Relaxed structures from a DFT study of a vacancy of Ga in InGaAs2 (P-4m2); In and Ga in alternate (001) planes (the real alloy is mostly random)

They can include metastable forms, forms that only their symmetry keeps from distorting, and reference structures, such as a clean host or a free molecule. Many lattices were held, and may come from another functional. Learned potentials proposed many of the starting structures, and made any amorphous part.

A supercell with the defect (108 As, 53 Ga and 54 In atoms, charge -3), relaxed in r2SCAN:
215
Lattice="12.459 -12.459 0 12.459 12.459 0 0 0 17.7673" pbc="T T T"
In 12.46 -4.187 0.018
In 16.612 -4.187 0.018
In 4.153 -4.109 0.023
In 8.307 -4.149 0.004
In 20.766 -4.149 0.004
In 12.456 -0.004 0
In 16.616 -0.004 0
In 12.456 4.166 0.001
In 16.617 4.166 0.002
In 12.461 8.35 0.023
In 12.445 -12.327 0.099
In 12.44 -8.424 0.09
In 4.17 0.132 0.099
In 4.174 4.035 0.09
As 12.479 -6.252 1.613
As 16.595 -6.252 1.613
As 8.311 -6.229 1.609
As 8.302 -2.069 1.609
As 12.461 -2.082 1.604
As 16.613 -2.082 1.604
As 20.771 -2.069 1.609
As 4.134 -2.043 1.619
As 8.33 2.081 1.607
As 12.469 2.08 1.602
As 16.604 2.081 1.603
As 20.745 2.081 1.608
As 8.303 6.23 1.609
As 12.461 6.242 1.605
As 16.612 6.242 1.606
As 12.48 10.416 1.619
As 12.626 -10.368 1.798
As 3.989 2.091 1.798
Ga 10.446 -10.383 2.855
Ga 6.169 2.076 2.854
Ga 10.406 -6.256 2.958
Ga 6.233 -6.228 2.96
Ga 6.208 -2.053 2.96
Ga 10.381 -2.082 2.959
Ga 14.537 -2.081 2.965
Ga 18.692 -2.082 2.959
Ga 10.39 2.075 2.953
Ga 14.536 2.073 2.96
Ga 18.683 2.075 2.953
Ga 6.209 6.203 2.958
Ga 10.381 6.231 2.96
Ga 14.536 6.225 2.968
Ga 10.406 10.406 2.96
Ga 14.537 -6.311 3.054
Ga 2.078 -2.007 3.068
As 14.536 -8.497 4.116
As 2.078 0.173 4.133
As 10.405 -8.328 4.305
As 10.387 -4.16 4.31
As 18.687 -4.16 4.309
As 6.227 -4.148 4.311
As 14.537 -4.149 4.305
As 6.207 0.021 4.305
As 10.377 -0.002 4.314
As 14.536 0.001 4.313
As 18.696 -0.001 4.314
As 22.866 0.021 4.305
As 6.209 4.131 4.304
As 14.536 4.143 4.315
As 10.377 4.151 4.315
As 18.696 4.152 4.315
As 10.387 8.311 4.311
As 14.537 8.288 4.311
In 12.584 -8.296 5.819
In 16.489 -8.296 5.818
In 0.122 -0.015 5.826
In 4.033 -0.015 5.826
In 8.342 -8.304 5.9
In 8.307 -4.151 5.913
In 12.469 -4.168 5.918
In 16.604 -4.168 5.918
In 4.147 -4.138 5.923
In 8.272 0.003 5.899
In 12.454 -0.004 5.917
In 16.619 -0.004 5.917
In 20.801 0.003 5.899
In 8.272 4.155 5.9
In 12.453 4.16 5.919
In 16.619 4.16 5.919
In 8.307 8.308 5.913
In 12.467 8.321 5.923
As 12.469 -10.382 7.467
As 12.46 -6.257 7.51
As 16.613 -6.257 7.51
As 8.31 -6.231 7.527
As 4.157 -2.052 7.518
As 8.304 -2.07 7.526
As 12.458 -2.081 7.528
As 16.615 -2.082 7.528
As 20.769 -2.07 7.526
As 4.144 2.077 7.467
As 8.298 2.079 7.52
As 12.457 2.078 7.528
As 16.616 2.078 7.528
As 20.775 2.079 7.519
As 8.305 6.228 7.526
As 12.458 6.235 7.533
As 16.615 6.235 7.533
As 12.458 10.407 7.518
Ga 10.421 -10.385 8.842
Ga 2.078 2.073 8.828
Ga 6.193 2.073 8.843
Ga 6.235 -6.23 8.881
Ga 10.397 -6.238 8.87
Ga 14.537 -6.238 8.861
Ga 18.676 -6.238 8.87
Ga 2.078 -2.076 8.866
Ga 6.219 -2.076 8.874
Ga 10.38 -2.082 8.878
Ga 14.537 -2.085 8.88
Ga 18.693 -2.082 8.878
Ga 10.371 2.074 8.874
Ga 14.536 2.074 8.879
Ga 18.702 2.074 8.873
Ga 10.379 6.229 8.881
Ga 14.537 6.232 8.883
Ga 10.395 10.384 8.874
As 10.393 -8.316 10.226
As 14.536 -8.316 10.221
As 6.228 -4.152 10.237
As 10.387 -4.16 10.234
As 14.536 -4.162 10.231
As 18.686 -4.16 10.234
As 2.078 0.006 10.223
As 6.22 0.006 10.227
As 10.379 -0.002 10.234
As 14.537 -0.003 10.234
As 18.694 -0.002 10.234
As 22.852 0.006 10.227
As 6.22 4.144 10.226
As 10.378 4.15 10.235
As 18.694 4.149 10.235
As 14.537 4.151 10.235
As 10.386 8.307 10.237
As 14.537 8.309 10.236
In 12.469 -12.445 11.843
In 8.321 -8.306 11.837
In 12.47 -8.314 11.842
In 12.464 -4.166 11.846
In 16.609 -4.165 11.846
In 8.309 -4.149 11.842
In 20.764 -4.149 11.842
In 4.144 0.013 11.844
In 8.294 0.006 11.836
In 12.457 -0.001 11.841
In 16.616 -0.001 11.841
In 20.779 0.006 11.836
In 4.144 4.146 11.842
In 8.293 4.153 11.837
In 12.456 4.161 11.844
In 16.617 4.161 11.843
In 4.151 -4.133 11.851
In 12.463 8.327 11.85
As 8.308 -6.228 13.45
As 12.462 -2.081 13.45
As 16.611 -2.08 13.45
As 12.461 2.08 13.45
As 8.306 6.232 13.449
As 12.467 -10.379 13.466
As 12.467 -6.238 13.46
As 16.606 -6.238 13.459
As 4.147 -2.061 13.463
As 8.304 -2.071 13.45
As 20.769 -2.07 13.45
As 4.147 2.08 13.466
As 8.304 2.079 13.451
As 16.612 2.08 13.45
As 20.769 2.08 13.451
As 12.462 6.24 13.452
As 16.611 6.24 13.453
As 12.468 10.399 13.463
Ga 10.385 -10.384 14.82
Ga 14.537 -6.27 14.842
Ga 6.231 -6.224 14.807
Ga 10.386 -6.242 14.811
Ga 6.228 -2.063 14.815
Ga 10.383 -2.083 14.804
Ga 14.537 -2.092 14.81
Ga 18.69 -2.082 14.804
Ga 22.845 -2.063 14.814
Ga 2.078 -2.035 14.847
Ga 6.229 2.075 14.82
Ga 10.381 2.075 14.803
Ga 14.537 2.076 14.807
Ga 18.692 2.075 14.804
Ga 6.228 6.217 14.811
Ga 10.383 6.235 14.806
Ga 14.537 6.244 14.814
Ga 2.078 2.076 14.857
As 10.403 -8.304 16.168
As 14.536 -8.316 16.221
As 10.387 -4.157 16.159
As 14.536 -4.164 16.166
As 18.685 -4.156 16.159
As 6.225 -4.148 16.161
As 2.077 0.015 16.225
As 6.206 0 16.173
As 10.382 -0.002 16.154
As 14.536 -0.005 16.157
As 18.691 -0.003 16.155
As 22.867 0 16.173
As 6.211 4.155 16.168
As 10.383 4.155 16.154
As 14.537 4.157 16.158
As 18.69 4.155 16.155
As 10.389 8.311 16.161
As 14.536 8.318 16.17
In 8.318 -8.309 17.763
In 8.296 0.011 17.762
In 20.778 0.011 17.763
In 8.297 4.15 17.762
